Relaxed structures from a DFT study of interstitial O at the asymmetric 52.2° grain boundary (3 -4 0)/(2 -11 10) (Σ75) in bcc Mo

They can include metastable forms and reference structures, such as a clean host or a free molecule. Learned potentials proposed many of the starting structures, and made any amorphous part.

The boundary with its guests taken out again (Mo294), relaxed in r2SCAN:
294
Lattice="9.4523 0 0.0014 -3.1508 15.7539 -0.0161 2.8 -1.0264 31.3429" pbc="T T T"
Mo 4.731 7.847 -0.006
Mo -1.575 7.877 0
Mo 1.575 7.876 0.005
Mo 0.03 5.672 0.308
Mo 3.179 5.676 0.3
Mo 6.327 5.672 0.3
Mo 1.614 3.466 0.606
Mo 4.763 3.466 0.61
Mo 7.914 3.464 0.616
Mo 0.013 1.252 0.932
Mo 3.171 1.252 0.928
Mo 6.312 1.252 0.932
Mo -1.594 14.807 1.268
Mo 1.553 14.809 1.284
Mo 4.701 14.809 1.274
Mo -0.043 12.622 1.591
Mo 3.103 12.613 1.604
Mo 6.255 12.619 1.588
Mo -1.621 10.402 1.889
Mo 1.537 10.403 1.911
Mo 4.683 10.406 1.904
Mo 0.005 8.178 2.204
Mo 3.152 8.179 2.219
Mo 6.288 8.177 2.206
Mo 1.618 5.975 2.532
Mo 4.764 5.99 2.527
Mo 7.919 5.981 2.523
Mo 0.06 3.797 2.804
Mo 3.213 3.803 2.794
Mo 6.363 3.805 2.8
Mo 1.621 1.564 3.085
Mo 4.77 1.564 3.11
Mo 7.906 1.554 3.114
Mo -0.043 15.105 3.521
Mo 3.093 15.11 3.531
Mo 6.252 15.108 3.494
Mo -1.658 12.944 3.795
Mo 1.489 12.974 3.837
Mo 4.639 12.962 3.812
Mo 3.066 10.717 4.094
Mo 6.21 10.745 4.068
Mo -0.084 10.752 4.056
Mo 7.844 8.472 4.341
Mo 1.61 8.451 4.405
Mo 4.704 8.486 4.427
Mo 0.087 6.242 4.807
Mo 3.238 6.274 4.783
Mo 6.393 6.254 4.778
Mo 1.718 4.094 5.022
Mo 4.864 4.123 5.003
Mo 8.017 4.108 5.024
Mo 0.136 1.88 5.161
Mo 3.28 1.891 5.174
Mo 6.41 1.899 5.199
Mo -1.737 15.409 5.725
Mo 4.503 15.37 5.859
Mo 1.374 15.39 6.047
Mo 2.902 13.231 6.112
Mo -0.238 13.254 6.136
Mo 6.101 13.319 6.1
Mo 1.394 11.013 6.201
Mo 4.554 11.102 6.212
Mo 7.668 11.068 6.208
Mo -0.095 8.785 6.318
Mo 6.264 8.745 6.458
Mo 3.186 8.734 6.649
Mo 4.956 6.554 7.12
Mo 8.217 1.898 7.213
Mo 3.468 4.295 7.216
Mo 1.809 6.386 7.229
Mo 8.129 6.583 7.2
Mo 1.984 1.898 7.262
Mo 5.123 2.178 7.327
Mo 0.292 4.174 7.25
Mo 6.652 4.408 7.284
Mo 1.094 8.807 8.388
Mo 7.855 9.466 8.425
Mo 2.649 11.053 8.45
Mo 5.226 10.169 8.451
Mo -0.038 11.689 8.495
Mo 6.789 12.397 8.501
Mo 4.203 13.225 8.491
Mo 1.492 13.915 8.583
Mo -1.147 14.688 8.586
Mo 5.685 15.407 8.721
Mo 6.174 0.314 8.931
Mo 3.48 1.025 9.204
Mo 0.717 1.92 9.392
Mo 7.561 2.721 9.444
Mo 2.292 4.111 9.534
Mo 4.942 3.394 9.558
Mo 9.132 4.922 9.649
Mo 6.508 5.622 9.699
Mo 3.933 6.301 9.693
Mo 1.381 6.964 10.095
Mo 8.248 7.727 10.19
Mo 5.624 8.423 10.224
Mo 3.067 9.216 10.397
Mo 0.437 10.016 10.58
Mo 7.262 10.722 10.632
Mo 4.643 11.459 10.672
Mo 2.015 12.22 10.747
Mo -0.639 12.942 10.797
Mo 6.192 13.676 10.858
Mo 3.559 14.4 10.958
Mo 0.902 15.095 11.089
Mo 1.396 0.079 11.225
Mo 8.194 0.813 11.335
Mo 5.567 1.543 11.452
Mo 2.922 2.281 11.585
Mo 9.739 3.043 11.7
Mo 7.111 3.777 11.787
Mo 4.479 4.517 11.858
Mo 1.88 5.229 11.983
Mo 8.697 5.965 12.116
Mo 6.09 6.695 12.188
Mo 3.498 7.441 12.312
Mo 0.884 8.18 12.467
Mo 7.712 8.921 12.562
Mo 5.119 9.655 12.657
Mo 2.52 10.406 12.765
Mo -0.12 11.158 12.869
Mo 6.699 11.895 12.949
Mo 4.08 12.621 13.034
Mo 1.441 13.35 13.132
Mo -1.2 14.086 13.229
Mo 5.614 14.809 13.329
Mo 6.125 -0.22 13.438
Mo 3.493 0.515 13.552
Mo 10.299 1.243 13.66
Mo 7.662 1.976 13.767
Mo 5.037 2.713 13.875
Mo 2.415 3.45 13.979
Mo 9.237 4.186 14.087
Mo 6.608 4.921 14.193
Mo 4.002 5.659 14.292
Mo 1.389 6.394 14.413
Mo 8.217 7.13 14.523
Mo 5.604 7.872 14.629
Mo 3.001 8.614 14.74
Mo 0.379 9.356 14.85
Mo 7.204 10.094 14.957
Mo 4.589 10.833 15.057
Mo 1.968 11.569 15.16
Mo -0.664 12.304 15.261
Mo 6.156 13.036 15.361
Mo 3.524 13.767 15.46
Mo 0.889 14.496 15.564
Mo -1.749 15.225 15.655
Mo 8.217 0.2 15.777
Mo 5.583 0.929 15.881
Mo 2.95 1.66 15.98
Mo 9.77 2.392 16.081
Mo 7.138 3.127 16.182
Mo 4.517 3.863 16.285
Mo 1.902 4.602 16.385
Mo 8.727 5.34 16.492
Mo 6.105 6.082 16.601
Mo 3.502 6.824 16.712
Mo 0.889 7.566 16.818
Mo 7.717 8.302 16.928
Mo 5.104 9.037 17.049
Mo 2.498 9.776 17.148
Mo -0.131 10.51 17.255
Mo 6.691 11.246 17.362
Mo 4.069 11.983 17.467
Mo 1.444 12.72 17.574
Mo -1.193 13.454 17.681
Mo 5.613 14.182 17.79
Mo 2.981 14.916 17.903
Mo 3.492 -0.112 18.012
Mo 10.306 0.61 18.113
Mo 7.665 1.347 18.21
Mo 5.026 2.076 18.308
Mo 2.407 2.801 18.392
Mo 9.226 3.538 18.472
Mo 6.587 4.29 18.577
Mo 3.987 5.041 18.684
Mo 1.395 5.775 18.78
Mo 8.222 6.516 18.875
Mo 5.608 7.255 19.029
Mo 3.016 8.001 19.154
Mo 0.409 8.732 19.225
Mo 7.226 9.467 19.358
Mo 4.627 10.18 19.484
Mo 1.995 10.919 19.554
Mo -0.633 11.653 19.641
Mo 6.184 12.415 19.757
Mo 3.539 13.153 19.89
Mo 0.912 13.883 20.007
Mo 7.71 14.617 20.116
Mo 8.204 -0.399 20.252
Mo 5.547 0.296 20.383
Mo 2.914 1.02 20.484
Mo 9.746 1.754 20.545
Mo 7.092 2.476 20.594
Mo 4.463 3.238 20.669
Mo 1.844 3.974 20.709
Mo 8.669 4.681 20.762
Mo 6.039 5.481 20.944
Mo 3.482 6.273 21.118
Mo 0.858 6.97 21.152
Mo 7.725 7.732 21.246
Mo 5.173 8.395 21.648
Mo 2.598 9.075 21.642
Mo -0.026 9.774 21.693
Mo 6.814 10.586 21.808
Mo 4.164 11.302 21.783
Mo 1.545 11.976 21.897
Mo 8.389 12.776 21.949
Mo 5.627 13.671 22.138
Mo 2.932 14.382 22.411
Mo 3.421 -0.711 22.62
Mo 10.253 0.008 22.756
Mo 7.614 0.781 22.758
Mo 2.318 2.3 22.84
Mo 9.144 3.007 22.846
Mo 4.903 1.471 22.851
Mo 6.457 3.643 22.892
Mo 3.88 4.528 22.89
Mo 1.251 5.23 22.916
Mo 8.012 5.889 22.954
Mo 3.983 12.519 24.015
Mo 0.977 8.114 24.142
Mo 7.297 8.311 24.113
Mo 2.454 10.288 24.057
Mo 5.639 10.401 24.125
Mo 8.814 10.523 24.091
Mo 0.889 12.798 24.129
Mo 7.122 12.798 24.079
Mo 4.151 8.143 24.221
Mo 5.92 5.962 24.692
Mo 2.842 5.952 24.884
Mo 9.201 5.912 25.023
Mo 1.438 3.628 25.133
Mo 4.552 3.594 25.129
Mo 7.712 3.684 25.141
Mo 3.005 1.378 25.241
Mo 9.345 1.442 25.205
Mo 6.204 1.465 25.229
Mo 7.732 -0.693 25.294
Mo 4.603 -0.673 25.483
Mo 10.843 -0.713 25.617
Mo 2.696 12.798 26.143
Mo 5.826 12.806 26.168
Mo 8.97 12.816 26.18
Mo 1.089 10.588 26.317
Mo 4.242 10.573 26.338
Mo 7.388 10.603 26.319
Mo 9.019 8.454 26.535
Mo 2.713 8.442 26.563
Mo 5.868 8.423 26.559
Mo 4.402 6.21 26.915
Mo 7.496 6.245 26.937
Mo 1.262 6.224 27
Mo 6.04 3.98 27.247
Mo 9.19 3.945 27.285
Mo 2.896 3.951 27.273
Mo 4.467 1.734 27.53
Mo 7.617 1.723 27.504
Mo 10.764 1.752 27.547
Mo 2.854 -0.411 27.847
Mo 6.014 -0.414 27.811
Mo 9.149 -0.409 27.82
Mo 1.2 13.143 28.228
Mo 4.336 13.133 28.231
Mo 7.485 13.132 28.256
Mo 2.743 10.892 28.541
Mo 5.893 10.893 28.547
Mo 9.046 10.9 28.537
Mo 1.187 8.715 28.818
Mo 4.342 8.706 28.815
Mo 7.488 8.721 28.809
Mo 2.818 6.519 29.136
Mo 5.954 6.517 29.123
Mo 9.101 6.518 29.137
Mo 4.424 4.29 29.437
Mo 7.569 4.293 29.431
Mo 10.727 4.294 29.452
Mo 6.004 2.083 29.738
Mo 2.851 2.077 29.753
Mo 9.149 2.075 29.75
Mo 4.405 -0.113 30.067
Mo 7.553 -0.112 30.057
Mo 10.7 -0.111 30.073
Mo 2.794 13.445 30.409
Mo 5.935 13.445 30.413
Mo 9.093 13.445 30.409
Mo 1.193 11.233 30.725
Mo 4.343 11.231 30.731
Mo 7.492 11.23 30.735
Mo 2.779 9.024 31.041
Mo 5.927 9.02 31.041
Mo 9.076 9.024 31.034
